Relaxed structures: Ca2Fe2Ge2N

Films of Ca2Fe2Ge2N with (010) faces were cut to different thicknesses. Each has the bulk's composition, and bare surfaces. Indices refer to the conventional cell of the ordered crystal (C2/m). The in-plane lattice was held at the bulk's, and all atoms relaxed.

Ca2Fe2Ge2N (C2/m), relaxed in r2SCAN:
{"group": "C2/m", "cell": {"a": 10.696, "b": 3.947, "c": 6.916, "beta": 128.61}, "sites": [["Ca", "4i", 0.0582, 0.5, 0.2885], ["Fe", "4i", 0.189, 0, 0.0838], ["Ge", "4i", 0.1674, 0, 0.724], ["N", "2a", 0, 0, 0]]}

The (010) surface of Ca2Fe2Ge2N (C2/m), 3.9 Å film, relaxed in r2SCAN:
14
Lattice="8.3614 -0.0168 0 -0.1863 6.9141 0 0 0 14.963" pbc="T T F"
Ge 2.82 0.415 6.291
Ge 5.355 6.482 6.291
Ca 7.683 1.702 6.536
Ca 0.492 5.195 6.536
N 4.088 3.449 6.792
Fe 2.624 2.633 6.872
Fe 5.551 4.264 6.872
Fe 1.464 0.815 8.091
Fe 6.711 6.082 8.091
N 0 0 8.171
Ca 4.766 1.73 8.427
Ca 3.409 5.168 8.427
Ge 1.267 3.033 8.672
Ge 6.908 3.864 8.672

The (010) surface of Ca2Fe2Ge2N (C2/m), 3.9 Å film, relaxed in PBEsol:
14
Lattice="8.2604 0.0012 0 -0.1694 6.862 0 0 0 14.963" pbc="T T F"
Ge 2.852 0.426 6.267
Ge 5.239 6.437 6.267
Ca 7.582 1.709 6.526
Ca 0.509 5.154 6.526
N 4.045 3.432 6.802
Fe 2.579 2.631 6.903
Fe 5.512 4.233 6.903
Fe 1.466 0.801 8.06
Fe 6.625 6.062 8.06
N 0 0 8.161
Ca 4.724 1.724 8.437
Ca 3.367 5.14 8.437
Ge 1.193 3.005 8.696
Ge 6.898 3.858 8.696

The (010) surface of Ca2Fe2Ge2N (C2/m), 5.9 Å film, spin-polarized, relaxed in r2SCAN:
21
Lattice="8.3614 -0.0168 0 -0.1863 6.9141 0 0 0 16.926" pbc="T T F"
Ge 2.9 0.288 6.322
Ge 5.275 6.61 6.322
Ca 7.809 1.555 6.589
Ca 0.366 5.342 6.589
Fe 2.586 2.561 6.729
N 4.088 3.449 6.728
Fe 5.589 4.336 6.729
N 0 0 8.463
Fe 1.732 0.826 8.463
Ca 4.725 1.8 8.463
Ge 1.155 3.241 8.463
Ge 7.02 3.657 8.463
Ca 3.45 5.097 8.463
Fe 6.443 6.071 8.463
Fe 2.586 2.561 10.197
N 4.088 3.449 10.198
Fe 5.589 4.336 10.197
Ca 7.809 1.555 10.337
Ca 0.366 5.342 10.337
Ge 2.9 0.288 10.604
Ge 5.275 6.61 10.604

The (010) surface of Ca2Fe2Ge2N (C2/m), 5.9 Å film, spin-polarized, relaxed in PBEsol:
21
Lattice="8.2604 0.0012 0 -0.1694 6.862 0 0 0 16.926" pbc="T T F"
Ge 2.747 0.38 6.455
Ca 7.702 1.622 6.529
Ca 0.389 5.241 6.529
Ge 5.344 6.483 6.455
N 4.045 3.432 6.632
Fe 2.571 2.62 6.761
Fe 5.52 4.244 6.761
N 0 0 8.463
Fe 1.545 0.779 8.463
Ca 4.659 1.799 8.463
Ge 1.159 3.14 8.463
Ge 6.932 3.723 8.463
Ca 3.432 5.064 8.463
Fe 6.546 6.084 8.463
Fe 2.571 2.62 10.165
Fe 5.52 4.244 10.165
N 4.045 3.432 10.294
Ca 7.702 1.622 10.397
Ca 0.389 5.241 10.397
Ge 2.747 0.38 10.471
Ge 5.344 6.483 10.471

The (010) surface of Ca2Fe2Ge2N (C2/m), 7.9 Å film, relaxed in r2SCAN:
28
Lattice="8.3614 -0.0168 0 -0.1863 6.9141 0 0 0 18.8891" pbc="T T F"
Ge 2.829 0.396 6.388
Ge 5.346 6.502 6.388
Ca 7.723 1.657 6.553
N 4.088 3.449 6.608
Ca 0.452 5.24 6.553
Fe 2.624 2.636 6.691
Fe 5.551 4.261 6.691
Fe 1.562 0.747 8.342
Fe 6.613 6.151 8.342
N 0 0 8.357
Ca 4.624 1.843 8.502
Ge 1.35 3.089 8.52
Ge 6.825 3.809 8.52
Ca 3.551 5.055 8.502
Ge 2.738 0.36 10.369
Ca 7.825 1.589 10.387
Ca 0.35 5.308 10.387
Ge 5.437 6.537 10.369
Fe 2.526 2.702 10.547
N 4.088 3.449 10.532
Fe 5.649 4.195 10.547
Fe 1.464 0.813 12.198
Fe 6.711 6.085 12.198
N 0 0 12.281
Ca 4.726 1.775 12.336
Ca 3.449 5.123 12.336
Ge 1.259 3.053 12.501
Ge 6.916 3.844 12.501

The (010) surface of Ca2Fe2Ge2N (C2/m), 7.9 Å film, relaxed in PBEsol:
28
Lattice="8.2604 0.0012 0 -0.1694 6.862 0 0 0 18.8891" pbc="T T F"
Ge 2.831 0.404 6.395
Ge 5.26 6.459 6.395
Ca 7.631 1.662 6.557
N 4.045 3.432 6.601
Ca 0.46 5.201 6.557
Fe 2.575 2.639 6.702
Fe 5.516 4.224 6.702
Fe 1.557 0.745 8.349
Fe 6.534 6.118 8.349
N 0 0 8.361
Ca 4.579 1.856 8.504
Ge 1.3 3.08 8.541
Ge 6.791 3.783 8.541
Ca 3.512 5.008 8.504
Ge 2.745 0.352 10.348
Ge 5.346 6.511 10.348
Ca 7.727 1.577 10.385
Ca 0.364 5.286 10.385
Fe 2.488 2.686 10.54
N 4.045 3.432 10.528
Fe 5.603 4.177 10.54
Fe 1.47 0.793 12.187
Fe 6.621 6.071 12.187
N 0 0 12.288
Ca 4.674 1.771 12.332
Ca 3.417 5.092 12.332
Ge 1.214 3.027 12.494
Ge 6.877 3.836 12.494

The (010) surface of Ca2Fe2Ge2N (C2/m), 9.8 Å film, relaxed in r2SCAN:
35
Lattice="8.3614 -0.0168 0 -0.1863 6.9141 0 0 0 20.8521" pbc="T T F"
Ge 2.821 0.402 6.416
Ge 5.354 6.495 6.416
Ca 7.739 1.639 6.54
Ca 0.436 5.258 6.54
N 4.088 3.449 6.584
Fe 2.618 2.645 6.678
Fe 5.557 4.252 6.678
N 0 0 8.383
Fe 1.557 0.754 8.39
Fe 6.618 6.144 8.39
Ca 4.636 1.838 8.483
Ge 1.303 3.106 8.483
Ge 6.872 3.791 8.483
Ca 3.539 5.06 8.483
Ge 2.703 0.408 10.426
Ca 7.853 1.572 10.426
Fe 2.524 2.721 10.426
N 4.088 3.449 10.426
Fe 5.651 4.176 10.426
Ca 0.322 5.326 10.426
Ge 5.472 6.489 10.426
Ca 4.636 1.838 12.369
Ge 1.303 3.106 12.369
Ge 6.872 3.791 12.369
Ca 3.539 5.06 12.369
N 0 0 12.469
Fe 1.557 0.754 12.462
Fe 6.618 6.144 12.462
Fe 2.618 2.645 14.174
Fe 5.557 4.252 14.174
Ca 7.739 1.639 14.312
N 4.088 3.449 14.268
Ca 0.436 5.258 14.312
Ge 2.821 0.402 14.436
Ge 5.354 6.495 14.436

The (010) surface of Ca2Fe2Ge2N (C2/m), 9.8 Å film, relaxed in PBEsol:
35
Lattice="8.2604 0.0012 0 -0.1694 6.862 0 0 0 20.8521" pbc="T T F"
Ge 2.82 0.403 6.428
Ge 5.271 6.46 6.428
Ca 7.653 1.644 6.55
N 4.045 3.432 6.582
Ca 0.438 5.219 6.55
Fe 2.573 2.642 6.691
Fe 5.518 4.221 6.691
N 0 0 8.393
Fe 1.556 0.751 8.403
Fe 6.535 6.113 8.403
Ca 4.594 1.846 8.49
Ge 1.262 3.093 8.505
Ge 6.829 3.77 8.505
Ca 3.497 5.017 8.49
Ge 2.716 0.391 10.426
Ca 7.756 1.557 10.426
Fe 2.49 2.698 10.426
N 4.045 3.432 10.426
Fe 5.601 4.165 10.426
Ca 0.335 5.306 10.426
Ge 5.375 6.473 10.426
Ge 1.262 3.093 12.347
Ge 6.829 3.77 12.347
Fe 1.556 0.751 12.449
Ca 4.594 1.846 12.362
Ca 3.497 5.017 12.362
Fe 6.535 6.113 12.449
N 0 0 12.459
Fe 2.573 2.642 14.161
Fe 5.518 4.221 14.161
Ca 7.653 1.644 14.302
N 4.045 3.432 14.271
Ca 0.438 5.219 14.302
Ge 2.82 0.403 14.424
Ge 5.271 6.46 14.424
